Relaxed point defects in BaCuYS3 (Cmcm)

Each is one defect in a periodic cell, named by the atoms that it adds and removes. Nearby atoms may have rearranged, and its site needn't be the most stable one. Unless it was free, the lattice is the bulk crystal's, which may come from another functional.

S in place of one Ba atom (Ba9Cu10S31Y10, charge -3, atomic moments summing to 0.6 μB), loosely relaxed in r2SCAN+rVV10:
60
Lattice="0 0 10.1897 -9.9877 -6.7109 0 9.9877 -6.7109 0" pbc="T T T"
Y -5.957 -6.786 0.015
Y 5.93 -6.786 0.019
Y -0.013 -0.104 0.014
S -2.035 -11.867 0.539
S 2.01 -11.872 0.537
S -4.109 -4.882 0.583
S 4.077 -4.888 0.588
S -0.015 -4.781 0.571
Ba -3.312 -9.912 2.55
Ba 3.294 -9.917 2.543
S -5.884 -7.672 2.547
S 5.853 -7.679 2.548
S -1.993 -7.197 2.546
S 1.956 -7.208 2.546
Cu -8.031 -6.346 2.544
Cu 8.074 -6.307 2.547
Cu -4.107 -6.131 2.546
Cu 4.073 -6.145 2.548
Cu -0.013 -6 2.547
Ba -2.151 -3.305 2.546
Ba 2.126 -3.309 2.548
S -0.007 -1.002 2.547
S -0.004 -9.863 2.573
S 2.003 -11.867 4.548
S -4.108 -4.883 4.509
S 4.077 -4.89 4.508
S -0.015 -4.782 4.523
S -2.027 -11.863 4.554
Y -5.959 -6.783 5.078
Y 5.933 -6.786 5.074
Y -1.984 -6.617 5.106
Y 1.953 -6.621 5.103
Y -0.01 -0.108 5.079
S -3.889 -8.499 5.741
S 3.862 -8.5 5.745
S -2.063 -1.871 5.744
S 2.039 -1.872 5.749
S -0.018 -8.382 5.79
S -0.014 -12.671 7.641
Ba -1.963 -10.197 7.643
Ba 1.924 -10.196 7.645
Cu -7.97 -7.229 7.642
Cu -3.944 -7.162 7.641
Cu 3.908 -7.159 7.642
Cu 7.946 -7.234 7.641
Cu -0.02 -7.074 7.648
S -5.995 -5.917 7.64
S 5.966 -5.924 7.642
S -2.031 -5.752 7.643
S 1.998 -5.748 7.642
Ba -4.095 -3.446 7.643
Ba -0.021 -3.411 7.643
Ba 4.078 -3.447 7.643
S -3.889 -8.5 9.54
S 3.858 -8.5 9.539
S -0.019 -8.384 9.509
S -2.065 -1.87 9.54
S 2.036 -1.872 9.535
Y -1.988 -6.615 10.18
Y 1.955 -6.616 10.181

S in place of one Y atom (Ba10Cu10S31Y9, charge +1), loosely relaxed in r2SCAN+rVV10:
60
Lattice="0 0 10.1897 -9.9877 -6.7109 0 9.9877 -6.7109 0" pbc="T T T"
Y -2.011 -6.719 0.012
Y 1.997 -6.718 0.012
Y -5.987 -6.592 0.036
Y 5.975 -6.595 0.037
S -0.008 -0.359 0.074
S -2.042 -11.624 0.643
S 2.033 -11.622 0.645
S -3.961 -4.886 0.649
S 3.948 -4.886 0.649
S -0.006 -4.922 0.651
S -0.01 -0.753 2.26
Ba -0.008 -10.023 2.463
S -6.011 -7.58 2.534
S 5.997 -7.584 2.535
Cu -7.998 -6.252 2.545
Cu -4.007 -6.259 2.547
Cu 3.995 -6.262 2.545
Cu 7.978 -6.25 2.543
Ba -3.992 -9.971 2.557
Ba 3.98 -9.973 2.567
S -2.001 -7.567 2.557
S 1.988 -7.57 2.554
Cu -0.006 -6.264 2.555
Ba -1.999 -3.3 2.62
Ba 1.985 -3.298 2.617
S -2.001 -11.665 4.461
S 1.985 -11.665 4.459
S -4.001 -4.954 4.476
S -0.004 -4.952 4.486
S 3.987 -4.953 4.474
Y -1.995 -6.76 5.114
Y 1.984 -6.763 5.113
Y -5.999 -6.725 5.083
Y 5.985 -6.727 5.083
Y -0.006 -13.36 5.166
S -4 -8.51 5.737
S 3.989 -8.512 5.737
S -1.972 -1.787 5.732
S 1.962 -1.785 5.733
S -0.007 -8.517 5.769
Cu -3.999 -7.179 7.648
Cu 3.983 -7.18 7.648
S -6.024 -5.896 7.64
S 6.01 -5.899 7.64
Ba -4.031 -3.475 7.56
Ba -0.004 -3.502 7.575
Ba 4.017 -3.476 7.561
S -0.005 -12.598 7.683
Ba -1.994 -10.174 7.731
Ba 1.98 -10.17 7.73
Cu -8.014 -7.188 7.665
Cu -0.008 -7.161 7.654
Cu 8.008 -7.187 7.662
S -2.018 -5.856 7.654
S 2.004 -5.855 7.652
S -4.077 -8.476 9.565
S -0.007 -8.47 9.574
S 4.06 -8.473 9.567
S -1.693 -1.587 9.675
S 1.678 -1.584 9.677

S in place of one Y atom (Ba10Cu10S31Y9, charge -1), loosely relaxed in r2SCAN+rVV10:
60
Lattice="0 0 10.1897 -9.9877 -6.7109 0 9.9877 -6.7109 0" pbc="T T T"
S -2.204 -11.571 0.614
S 2.24 -11.537 0.649
S -3.972 -4.987 0.628
S -0.003 -4.976 0.601
S 4.007 -4.988 0.617
S -0.279 -12.573 0.991
Ba -1.999 -3.283 2.435
Ba 2.002 -3.273 2.403
S -1.992 -7.59 2.536
S 2.013 -7.575 2.528
S 5.999 -7.576 2.544
Cu -3.986 -6.282 2.54
Cu 0.006 -6.272 2.525
Cu 3.995 -6.269 2.537
Cu 7.956 -6.296 2.491
Cu -7.953 -6.24 2.481
Ba -4.036 -9.959 2.634
Ba 0.041 -9.951 2.569
Ba 4.033 -9.988 2.589
S -5.998 -7.581 2.56
S 0.008 -0.832 2.577
S -2.008 -11.66 4.433
S -3.989 -4.945 4.445
S 0.004 -4.913 4.398
S 3.986 -4.939 4.441
S 2.005 -11.658 4.461
Y -6.007 -6.735 5.105
Y -1.977 -6.683 5.075
Y 1.983 -6.686 5.074
Y 5.984 -6.742 5.111
Y 0.005 -13.41 5.249
S -3.969 -8.491 5.706
S 0.006 -8.492 5.702
S 3.964 -8.496 5.708
S -2.004 -1.781 5.725
S 1.987 -1.785 5.731
Ba -1.974 -10.224 7.568
Cu -3.959 -7.184 7.634
Cu 0.005 -7.185 7.623
Cu 3.959 -7.171 7.614
S -5.976 -5.9 7.636
S 5.97 -5.869 7.632
S -1.971 -5.85 7.625
S 1.969 -5.837 7.621
Ba -4.006 -3.474 7.593
Ba 3.992 -3.444 7.629
Ba 1.964 -10.258 7.651
Cu -8.024 -7.196 7.71
Cu 7.984 -7.196 7.704
S -0.023 -12.636 7.77
Ba -0.006 -3.319 7.843
S -3.943 -8.548 9.527
S -0.008 -8.531 9.526
S 3.931 -8.534 9.502
S -2.162 -1.886 9.554
S 2.128 -1.872 9.569
Y 5.943 -6.858 10.122
Y -6.018 -6.776 10.172
Y -2.01 -6.76 10.157
Y 1.989 -6.747 10.152

S in place of one Y atom (Ba10Cu10S31Y9, charge -3), loosely relaxed in r2SCAN+rVV10:
60
Lattice="0 0 10.1897 -9.9877 -6.7109 0 9.9877 -6.7109 0" pbc="T T T"
Y -6.17 -6.7 0.003
Y 1.976 -6.67 0.013
Y 5.983 -6.661 0.025
S 1.189 -1.394 0.351
S -4.026 -4.953 0.631
S -2.21 -11.526 0.664
S 2.157 -11.447 0.668
S -0.034 -4.947 0.653
S 3.893 -4.9 0.687
Ba -0.043 -10.126 2.342
Ba -1.959 -3.133 2.41
Ba -4.066 -9.954 2.542
S -1.998 -7.591 2.55
S -5.99 -7.516 2.549
Cu 3.906 -6.287 2.531
Cu -3.958 -6.248 2.546
Cu 7.888 -6.183 2.546
Cu -7.99 -6.139 2.54
Ba 4.006 -9.96 2.564
S 1.932 -7.611 2.557
S 5.935 -7.546 2.568
Cu -0.026 -6.259 2.563
S -0.098 -0.659 2.605
Ba 1.925 -3.188 2.719
S 3.966 -4.993 4.445
S -3.956 -4.883 4.431
S -2.081 -11.586 4.509
S 1.99 -11.555 4.487
S -0.026 -4.931 4.46
Y -0.032 -13.347 5.143
Y -1.989 -6.676 5.095
Y 1.934 -6.748 5.113
Y 6.008 -6.747 5.106
Y -5.999 -6.624 5.062
S 2.009 -1.742 5.603
S -3.968 -8.421 5.696
S -0.04 -8.498 5.775
S 3.946 -8.48 5.756
S -2.007 -1.781 5.753
Ba 4.112 -3.55 7.262
Cu -7.954 -7.075 7.468
Cu -3.975 -7.12 7.629
Cu -0.025 -7.134 7.647
Cu 3.914 -7.123 7.648
S 5.98 -5.882 7.637
S -5.97 -5.792 7.612
S -1.983 -5.774 7.642
S 1.938 -5.782 7.636
Ba -4.039 -3.4 7.638
Cu 7.977 -7.171 7.715
S 0.017 -12.676 7.757
Ba -1.965 -10.243 7.775
Ba 1.934 -10.221 7.75
Ba -0.038 -3.213 7.952
S 2.494 -1.988 9.016
S -3.999 -8.454 9.506
S 3.918 -8.431 9.545
S -0.029 -8.451 9.561
S -2.273 -1.844 9.574
Y -2.068 -6.703 10.183

S in place of one Y atom (Ba10Cu10S31Y9, charge -2, atomic moments summing to 0.8 μB), loosely relaxed in r2SCAN+rVV10:
60
Lattice="0 0 10.1897 -9.9877 -6.7109 0 9.9877 -6.7109 0" pbc="T T T"
Y -6.043 -6.73 0.017
S -2.51 -10.893 0.307
S -1.254 -12.51 0.643
S 0.027 -4.994 0.622
S 2.194 -11.571 0.691
S -3.951 -4.996 0.653
S 4.004 -4.991 0.655
Ba -0.004 -10.114 2.309
Ba -1.956 -3.267 2.442
Ba 2.02 -3.281 2.434
S -1.962 -7.622 2.547
S 1.999 -7.639 2.539
S 6.014 -7.568 2.549
Cu -8.012 -6.277 2.516
Cu 0.025 -6.302 2.54
Ba 4.047 -10.005 2.564
S -5.982 -7.574 2.582
Cu -3.961 -6.306 2.553
Cu 3.979 -6.295 2.555
Cu 8.125 -6.494 2.682
S 0.113 -0.942 2.657
Ba -4.065 -9.952 2.764
S -1.979 -11.697 4.417
S 0.031 -4.937 4.414
S 2.005 -11.642 4.472
S -3.959 -4.955 4.45
S 3.986 -4.982 4.476
Y 6.001 -6.784 5.116
Y -6.008 -6.698 5.11
Y -1.945 -6.694 5.077
Y 1.993 -6.734 5.086
Y 0.062 -0.045 5.194
S -3.974 -8.47 5.717
S 0.033 -8.501 5.709
S 3.977 -8.519 5.733
S -1.988 -1.821 5.732
S 2.056 -1.809 5.794
Ba -1.94 -10.195 7.451
Cu 0.029 -7.174 7.614
Cu 3.995 -7.167 7.63
Cu -3.966 -7.131 7.62
S 6.018 -5.883 7.608
S -1.955 -5.845 7.628
S 2.004 -5.842 7.63
Ba -4.014 -3.476 7.606
S -0.007 -12.654 7.748
Ba 1.975 -10.248 7.739
Cu -8.042 -7.195 7.747
Cu 8.021 -7.232 7.688
S -5.989 -5.878 7.65
Ba 4.034 -3.46 7.679
Ba 0.017 -3.344 7.86
S -3.975 -8.458 9.502
S 0.027 -8.501 9.517
S 4.032 -8.474 9.537
S -2.182 -1.994 9.493
S 2.158 -1.888 9.571
Y -1.993 -6.75 10.171
Y 2.056 -6.751 10.174
Y 6.159 -6.694 10.178

S in place of one Cu atom (Ba10Cu9S31Y10, charge +3), loosely relaxed in r2SCAN+rVV10:
60
Lattice="0 0 10.1897 -9.9877 -6.7109 0 9.9877 -6.7109 0" pbc="T T T"
Y 0.002 -13.405 0.01
S -1.985 -11.618 0.635
S 1.987 -11.612 0.64
S -3.991 -4.918 0.604
S 3.996 -4.922 0.599
S 0.022 -5.055 0.895
Ba -4.024 -10.03 2.543
Ba -0.011 -9.981 2.545
Ba 4.027 -10.037 2.549
S -5.996 -7.511 2.547
S -2.235 -7.526 2.548
S 2.214 -7.485 2.541
S 5.988 -7.517 2.544
S 0.043 -6.356 2.53
Cu -8.014 -6.237 2.546
Cu -4.071 -6.199 2.547
Cu 4.076 -6.197 2.545
Cu 8.008 -6.238 2.545
Ba -2.101 -3.152 2.543
Ba 2.098 -3.142 2.55
S -0.002 -0.863 2.546
S 0.007 -5.072 4.178
S -1.988 -11.617 4.454
S 1.985 -11.614 4.455
S -3.993 -4.921 4.49
S 3.992 -4.92 4.49
Y -0.001 -13.405 5.082
Y -6.037 -6.692 5.1
Y 6.04 -6.691 5.097
Y -2.152 -6.805 5.172
Y 2.153 -6.798 5.189
S 4.041 -8.514 5.744
S 0.008 -8.424 5.682
S -1.979 -1.808 5.706
S 1.979 -1.804 5.707
S -4.04 -8.514 5.752
S -0.002 -12.612 7.641
Ba -1.977 -10.182 7.642
Ba 1.981 -10.188 7.641
Cu -7.973 -7.191 7.642
Cu -4.004 -7.164 7.641
Cu 0.002 -7.156 7.64
Cu 4.015 -7.171 7.638
Cu 7.972 -7.195 7.639
S -6.007 -5.869 7.642
S 6.008 -5.868 7.638
S -1.961 -5.815 7.641
S 1.967 -5.806 7.636
Ba -4 -3.461 7.64
Ba 3.997 -3.449 7.639
Ba 0.004 -3.322 7.641
S -4.041 -8.511 9.533
S 4.043 -8.516 9.53
S 0.005 -8.417 9.602
S -1.977 -1.809 9.573
S 1.981 -1.805 9.575
Y -2.151 -6.8 10.111
Y 2.159 -6.798 10.083
Y -6.038 -6.689 10.183
Y 6.042 -6.693 10.18

S in place of one Cu atom (Ba10Cu9S31Y10, charge +1), loosely relaxed in r2SCAN+rVV10:
60
Lattice="0 0 10.1897 -9.9877 -6.7109 0 9.9877 -6.7109 0" pbc="T T T"
Y -0.008 -13.404 0.006
Y -2.086 -6.809 0.015
Y 6.014 -6.699 0
S -2.004 -11.63 0.634
S 1.982 -11.633 0.628
S -3.993 -4.954 0.603
S 3.958 -4.959 0.635
S -0.125 -4.824 0.641
Ba 4.066 -10.106 2.541
Ba -0.021 -9.925 2.548
S -2.174 -7.669 2.544
S 6.006 -7.552 2.547
S -6.002 -7.511 2.545
Cu -4.001 -6.256 2.545
Cu -8.024 -6.239 2.546
Cu 7.996 -6.243 2.548
S 0.477 -5.782 2.493
Ba -2.093 -3.206 2.547
Ba 2.074 -3.125 2.544
S -0.02 -0.855 2.547
Ba -4.05 -10.022 2.55
S 2.239 -7.766 2.556
Cu 4.038 -6.296 2.551
S -0.09 -4.882 4.384
S -2.005 -11.633 4.463
S 1.981 -11.632 4.462
S -3.992 -4.957 4.488
S 3.957 -4.961 4.464
Y -0.007 -13.406 5.087
Y -2.091 -6.816 5.074
Y 2.097 -6.818 5.122
Y -6.023 -6.706 5.099
Y 6.013 -6.704 5.096
S -4.041 -8.521 5.749
S 0.006 -8.471 5.71
S -1.994 -1.792 5.726
S 1.981 -1.787 5.73
S 4.026 -8.514 5.759
S -0.013 -12.578 7.641
Ba -2.001 -10.16 7.645
Ba 1.996 -10.179 7.643
Cu -7.988 -7.161 7.64
Cu -3.979 -7.166 7.639
Cu 0.001 -7.157 7.64
Cu 3.99 -7.162 7.645
Cu 7.969 -7.171 7.64
S -5.997 -5.858 7.64
S -1.972 -5.858 7.635
S 5.991 -5.851 7.642
S 1.976 -5.848 7.643
Ba -3.994 -3.472 7.644
Ba 3.988 -3.456 7.642
Ba -0.001 -3.374 7.64
S -4.038 -8.517 9.53
S 4.022 -8.508 9.534
S 0.009 -8.462 9.579
S -1.998 -1.788 9.556
S 1.982 -1.783 9.552
Y 2.099 -6.808 10.165
Y -6.019 -6.707 10.18

Ba in place of one S atom (Ba11Cu10S29Y10, charge +2), relaxed in r2SCAN+rVV10:
60
Lattice="0 0 10.1897 -9.9877 -6.7109 0 9.9877 -6.7109 0" pbc="T T T"
Y -5.932 -6.758 0.022
Y 5.931 -6.761 0.02
Y -1.996 -6.623 0.083
Y 1.997 -6.626 0.082
S -2.069 -11.73 0.543
S 2.07 -11.729 0.547
S -3.995 -4.926 0.713
S 0.002 -4.918 0.736
S 3.996 -4.926 0.711
Ba 0 -9.958 1.607
Cu -8.008 -6.232 2.527
Cu 8.007 -6.231 2.524
Ba -2.002 -3.2 2.544
Ba 2.005 -3.199 2.545
S 0 -0.815 2.519
Ba -3.98 -9.954 2.563
Ba 3.98 -9.954 2.56
S -5.974 -7.534 2.589
S 5.976 -7.534 2.589
Cu -3.969 -6.24 2.618
Cu 3.969 -6.241 2.616
S -1.918 -7.604 2.708
S 1.919 -7.606 2.707
Cu 0.001 -6.255 2.67
S -1.99 -11.636 4.439
S 1.989 -11.638 4.445
S -4.052 -4.837 4.483
S 0 -4.798 4.486
S 4.054 -4.839 4.48
Ba 0.006 -9.391 4.816
Y -5.963 -6.726 5.136
Y 5.965 -6.725 5.136
Y 0.001 -0.061 5.09
Y -2.07 -6.424 5.194
Y 2.072 -6.42 5.194
S -2.016 -1.768 5.744
S 2.019 -1.768 5.744
S -3.854 -8.444 5.776
S 3.854 -8.442 5.772
Cu 0.001 -7.317 7.243
S 0.001 -12.504 7.613
Cu -7.996 -7.145 7.644
Cu 7.998 -7.144 7.643
Cu -3.958 -7.162 7.709
Cu 3.961 -7.161 7.707
S -5.958 -5.885 7.673
S 5.96 -5.884 7.673
S -2.011 -5.797 7.748
S 2.014 -5.797 7.748
Ba -4.022 -3.418 7.66
Ba 0.002 -3.441 7.67
Ba 4.022 -3.416 7.661
Ba -2.105 -10.192 7.884
Ba 2.107 -10.192 7.886
S -0.001 -8.342 9.375
S -2.024 -1.795 9.542
S 2.026 -1.796 9.542
S -3.941 -8.486 9.645
S 3.941 -8.488 9.642
Y 0.002 -0.112 10.123

Ba in place of one S atom (Ba11Cu10S29Y10, charge +4), relaxed in r2SCAN+rVV10:
60
Lattice="0 0 10.1897 -9.9877 -6.7109 0 9.9877 -6.7109 0" pbc="T T T"
Y -5.95 -6.774 0.016
Y 5.951 -6.774 0.015
Y -2.029 -6.672 0.1
Y 2.03 -6.674 0.099
S -2.054 -11.734 0.561
S 2.056 -11.736 0.567
S 0.001 -4.976 0.693
S -3.985 -4.941 0.656
S 3.987 -4.944 0.656
Ba -0.001 -10.016 1.777
Ba -3.971 -9.928 2.491
Ba 3.973 -9.93 2.49
Cu -8.007 -6.233 2.542
Cu 8.004 -6.221 2.543
Ba -1.987 -3.201 2.486
Ba 1.988 -3.199 2.479
S -0.003 -0.808 2.517
S -5.999 -7.535 2.583
S 6.001 -7.532 2.583
Cu 0.002 -6.278 2.642
Cu -4.028 -6.221 2.568
Cu 4.031 -6.222 2.568
S -1.93 -7.596 2.711
S 1.931 -7.601 2.716
S 1.925 -11.554 4.418
S -1.919 -11.545 4.423
S -4.145 -4.788 4.425
S 4.149 -4.783 4.422
S -0.002 -4.944 4.547
Ba 0.029 -9.295 5.126
Y -6.023 -6.724 5.113
Y 6.026 -6.716 5.111
Y -2.25 -6.34 5.084
Y 2.252 -6.326 5.082
Y 0.001 -0.038 5.074
S -2.009 -1.769 5.715
S 2.01 -1.771 5.716
S -3.792 -8.456 5.755
S 3.783 -8.452 5.752
S 0.002 -12.503 7.602
Cu -7.999 -7.158 7.626
Cu 7.999 -7.157 7.626
Ba -0.001 -3.395 7.633
Cu -3.955 -7.221 7.696
Cu 3.954 -7.22 7.693
S -5.919 -5.944 7.657
S 5.919 -5.941 7.657
S -2.008 -5.845 7.682
S 2.006 -5.844 7.683
Ba -4.018 -3.399 7.652
Ba 4.014 -3.4 7.66
Cu 0 -6.8 7.855
Ba -2.191 -10.328 7.974
Ba 2.197 -10.331 7.992
S -0.001 -8.48 9.333
S -2.016 -1.804 9.526
S 2.016 -1.803 9.528
S -3.961 -8.504 9.649
S 3.963 -8.503 9.647
Y 0 -0.114 10.119

Ba in place of one S atom (Ba11Cu10S29Y10, charge -2), loosely relaxed in r2SCAN+rVV10:
60
Lattice="0 0 10.1897 -9.9877 -6.7109 0 9.9877 -6.7109 0" pbc="T T T"
Y -6.047 -6.68 0.031
Y 6.039 -6.675 0.019
Y -2.023 -6.73 0.082
Y 2.028 -6.735 0.076
S -2.093 -11.458 0.58
S 2.097 -11.443 0.573
S -3.973 -4.925 0.721
S 3.971 -4.92 0.717
S 0.003 -5.055 0.789
Ba 0 -2.13 1.192
Cu -8.249 -6.374 2.376
Cu 8.262 -6.381 2.389
S -5.948 -7.565 2.548
S 5.952 -7.565 2.538
Ba -3.987 -9.988 2.58
Ba -0.004 -10.005 2.568
Ba 4.004 -9.99 2.581
S -1.997 -7.589 2.635
S 2.002 -7.59 2.633
Cu -3.998 -6.295 2.614
Cu 4.002 -6.296 2.609
Cu 0 -6.347 2.687
Ba -2.213 -3.385 3.04
Ba 2.206 -3.394 3.023
S -2.017 -11.66 4.361
S 2.019 -11.665 4.358
S -4.065 -5.012 4.591
S -0.002 -4.999 4.581
S 4.071 -5.002 4.581
Y -0.001 -0.025 4.761
Y -6.032 -6.725 5.085
Y 6.036 -6.724 5.076
Y -2 -6.762 5.186
Y 2.003 -6.758 5.184
S -1.987 -1.774 5.709
S 1.977 -1.768 5.694
S -4.019 -8.513 5.788
S 0.002 -8.522 5.822
S 4.021 -8.511 5.782
S -0.002 -12.486 7.432
Cu -8.011 -7.018 7.52
Cu 8.014 -7.012 7.519
Ba -0.001 -3.415 7.488
S -5.988 -5.822 7.638
S 5.984 -5.821 7.628
Ba -2.012 -10.134 7.663
Ba 2.016 -10.133 7.66
Cu 0 -7.153 7.718
Cu -4.013 -7.144 7.68
Cu 4.011 -7.139 7.672
S -1.999 -5.848 7.72
S 1.996 -5.845 7.716
Ba -3.995 -3.429 7.666
Ba 3.993 -3.429 7.668
S -2.029 -1.677 9.335
S 2.017 -1.687 9.331
S -4.031 -8.468 9.58
S -0.001 -8.492 9.606
S 4.03 -8.465 9.573
Y 0.006 -12.972 10.11

Ba in place of one S atom (Ba11Cu10S29Y10, charge +3, atomic moments summing to 0.4 μB), relaxed in r2SCAN+rVV10:
60
Lattice="0 0 10.1897 -9.9877 -6.7109 0 9.9877 -6.7109 0" pbc="T T T"
Y -5.933 -6.763 0.018
Y 5.935 -6.764 0.017
Y -1.999 -6.652 0.091
Y 1.999 -6.652 0.09
S -2.066 -11.732 0.549
S 2.069 -11.731 0.551
S -3.981 -4.938 0.687
S 0.001 -4.946 0.722
S 3.983 -4.938 0.686
Ba 0 -10.004 1.701
Ba -3.977 -9.945 2.528
Ba 3.978 -9.946 2.527
Cu -7.998 -6.241 2.526
Cu 7.996 -6.236 2.527
Ba -1.994 -3.195 2.511
Ba 1.996 -3.194 2.51
S -0.001 -0.808 2.511
S -5.977 -7.533 2.585
S 5.979 -7.533 2.585
Cu -3.983 -6.234 2.597
Cu 3.984 -6.237 2.596
S -1.916 -7.606 2.718
S 1.917 -7.609 2.718
Cu 0.002 -6.263 2.669
S -1.96 -11.598 4.422
S 1.961 -11.602 4.422
S -4.085 -4.815 4.457
S 0 -4.831 4.502
S 4.087 -4.816 4.454
Ba 0.01 -9.349 4.96
Y -5.984 -6.726 5.124
Y 5.986 -6.725 5.124
Y -2.142 -6.372 5.143
Y 2.144 -6.37 5.142
Y 0.001 -0.053 5.076
S -2.015 -1.766 5.73
S 2.018 -1.767 5.73
S -3.817 -8.444 5.765
S 3.816 -8.442 5.763
Cu 0.003 -7.065 7.533
S 0.001 -12.5 7.6
Cu -7.995 -7.148 7.633
Cu 7.995 -7.147 7.632
Cu -3.946 -7.188 7.701
Cu 3.948 -7.188 7.7
S -5.933 -5.91 7.665
S 5.934 -5.908 7.664
S -1.987 -5.824 7.722
S 1.989 -5.823 7.722
Ba -4.017 -3.41 7.656
Ba 0.001 -3.418 7.66
Ba 4.017 -3.409 7.66
Ba -2.152 -10.262 7.935
Ba 2.154 -10.263 7.938
S 0 -8.424 9.379
S -2.022 -1.795 9.533
S 2.023 -1.793 9.533
S -3.947 -8.492 9.647
S 3.947 -8.493 9.645
Y 0.001 -0.109 10.116

Ba in place of one S atom (Ba11Cu10S29Y10, charge -1, atomic moments summing to 0.5 μB), loosely relaxed in r2SCAN+rVV10:
60
Lattice="0 0 10.1897 -9.9877 -6.7109 0 9.9877 -6.7109 0" pbc="T T T"
Y -6.009 -6.655 0.012
Y 6.008 -6.655 0.01
Y -2.019 -6.734 0.065
Y 2.024 -6.74 0.064
S -2.077 -11.467 0.594
S 2.074 -11.47 0.589
S -3.972 -4.925 0.725
S 3.97 -4.923 0.725
S 0.004 -5.046 0.785
Ba -0.002 -2.15 1.215
Cu -8.329 -6.284 2.409
Cu 8.339 -6.286 2.411
S -6.055 -7.566 2.527
S 6.048 -7.571 2.524
Ba -4.015 -9.97 2.58
Ba 0.003 -9.967 2.583
Ba 4.016 -9.975 2.581
S -2.018 -7.576 2.621
S 2.019 -7.573 2.623
Cu -4.06 -6.314 2.601
Cu 4.059 -6.316 2.602
Cu -0.003 -6.346 2.684
Ba 2.202 -3.462 3.046
Ba -2.2 -3.452 3.055
S -2.007 -11.643 4.38
S 2.011 -11.642 4.386
S -4.079 -5.033 4.58
S 0.001 -5.02 4.596
S 4.084 -5.025 4.581
Y 0.002 -13.405 4.863
Y -6.048 -6.738 5.079
Y 6.051 -6.739 5.073
Y -2.012 -6.786 5.183
Y 2.016 -6.785 5.185
S -1.959 -1.788 5.704
S 1.959 -1.787 5.694
S -4.046 -8.525 5.779
S 0.002 -8.527 5.813
S 4.049 -8.526 5.778
S 0.001 -12.461 7.417
Cu -8.019 -7.035 7.509
Cu 8.026 -7.033 7.513
Ba 0.002 -3.456 7.49
Ba -2.026 -10.11 7.642
Ba 2.029 -10.107 7.64
S -5.992 -5.823 7.628
S 5.991 -5.83 7.621
Cu -4.022 -7.153 7.67
Cu -0.003 -7.156 7.711
Cu 4.019 -7.149 7.666
S -2.007 -5.86 7.706
S 2.002 -5.859 7.706
Ba -3.99 -3.433 7.683
Ba 3.991 -3.437 7.684
S -1.995 -1.631 9.371
S 1.993 -1.641 9.363
S -4.032 -8.472 9.578
S 0 -8.495 9.602
S 4.03 -8.472 9.574
Y -0.003 -12.941 10.002

Ba in place of one Cu atom (Ba11Cu9S30Y10, charge +1), relaxed in r2SCAN+rVV10:
60
Lattice="0 0 10.1897 -9.9877 -6.7109 0 9.9877 -6.7109 0" pbc="T T T"
S -0.001 -4.73 0.296
S -1.993 -11.623 0.627
S 1.998 -11.623 0.628
S -3.971 -4.933 0.618
S 3.976 -4.935 0.618
Ba -4.096 -10.125 2.546
Ba 0.001 -10.082 2.545
Ba 4.103 -10.125 2.543
S -2.37 -7.795 2.544
S 2.375 -7.794 2.544
S -6.023 -7.539 2.545
S 6.028 -7.537 2.545
Ba 0 -6.363 2.545
Cu -7.998 -6.244 2.545
Cu -4.047 -6.238 2.543
Cu 4.05 -6.237 2.546
Cu 8.002 -6.243 2.545
Ba -2.002 -3.158 2.545
Ba 2.004 -3.158 2.546
S 0.002 -0.819 2.545
S -1.994 -11.623 4.462
S 1.997 -11.623 4.462
S -3.974 -4.935 4.472
S 3.974 -4.933 4.472
S 0.001 -4.73 4.795
Y 0.001 -13.41 5.104
Y -6.026 -6.7 5.103
Y 6.029 -6.699 5.102
Y -2.14 -6.758 5.182
Y 2.139 -6.756 5.182
S 0.002 -8.423 5.659
S -2.001 -1.751 5.731
S 2.005 -1.751 5.732
S -4.052 -8.518 5.759
S 4.055 -8.517 5.757
S 0.001 -12.545 7.64
Ba -1.996 -10.159 7.641
Ba 1.998 -10.16 7.637
Cu -4.028 -7.17 7.641
Cu 0.001 -7.181 7.64
Cu 4.031 -7.171 7.639
Cu -7.981 -7.137 7.641
Cu 7.983 -7.136 7.639
S -2.016 -5.872 7.639
S 2.019 -5.872 7.64
S -5.994 -5.819 7.64
S 5.996 -5.819 7.639
Ba -3.959 -3.447 7.639
Ba 0.001 -3.391 7.64
Ba 3.962 -3.445 7.641
S -4.052 -8.517 9.522
S 4.055 -8.518 9.52
S -2.003 -1.751 9.547
S 2.004 -1.751 9.549
S 0.002 -8.424 9.62
Y -2.136 -6.756 10.097
Y 2.142 -6.758 10.096
Y 0.002 -13.41 10.175
Y -6.025 -6.7 10.177
Y 6.03 -6.7 10.176

Y in place of one S atom (Ba10Cu10S29Y11, charge +1, atomic moments summing to 1.2 μB), loosely relaxed in r2SCAN+rVV10:
60
Lattice="0 0 10.1897 -9.9877 -6.7109 0 9.9877 -6.7109 0" pbc="T T T"
Y -5.924 -6.773 0.027
Y 5.934 -6.769 0.029
Y -1.984 -6.668 0.075
Y 1.988 -6.666 0.074
S 2.098 -11.748 0.545
S -2.092 -11.736 0.559
S -3.957 -4.953 0.726
S 3.961 -4.951 0.727
S 0.002 -4.94 0.757
Ba 0.015 -9.981 1.556
Ba -3.993 -9.942 2.559
Ba 4.002 -9.938 2.554
S -6.011 -7.501 2.615
S 6.013 -7.502 2.613
Cu 3.992 -6.251 2.628
Cu -8.023 -6.17 2.567
Cu -4.002 -6.242 2.63
Cu 8.022 -6.174 2.568
Ba -1.988 -3.201 2.594
Ba 1.991 -3.205 2.6
S 0.002 -0.772 2.579
S -1.864 -7.691 2.738
S 1.867 -7.694 2.732
Cu 0.002 -6.274 2.681
S -1.899 -11.465 4.468
S 1.883 -11.443 4.453
S -4.051 -4.837 4.477
S 0.004 -4.821 4.497
S 4.046 -4.848 4.478
Y -0.031 -9.37 4.628
Y -0.002 -13.389 5.141
Y -5.984 -6.678 5.158
Y 5.983 -6.682 5.158
Y -2.075 -6.481 5.185
Y 2.073 -6.506 5.187
S -1.992 -1.727 5.746
S 1.997 -1.722 5.745
S -3.975 -8.424 5.769
S 3.995 -8.432 5.772
Cu -0.01 -7.556 7.036
Ba 0.004 -3.45 7.633
Ba -4.009 -3.418 7.645
Ba 4.009 -3.423 7.64
S 0.002 -12.551 7.687
Ba 2.073 -10.165 7.729
Cu -7.986 -7.15 7.675
Cu -3.97 -7.15 7.71
Cu 3.975 -7.15 7.71
Cu 7.994 -7.152 7.676
S -5.968 -5.862 7.694
S 5.972 -5.864 7.695
S -2.004 -5.831 7.732
S 2.006 -5.839 7.729
Ba -2.066 -10.178 7.757
S 0.001 -8.345 9.292
S -3.944 -8.507 9.629
S 3.946 -8.504 9.632
S -2.019 -1.819 9.568
S 2.024 -1.819 9.567
Y 0.003 -0.121 10.166
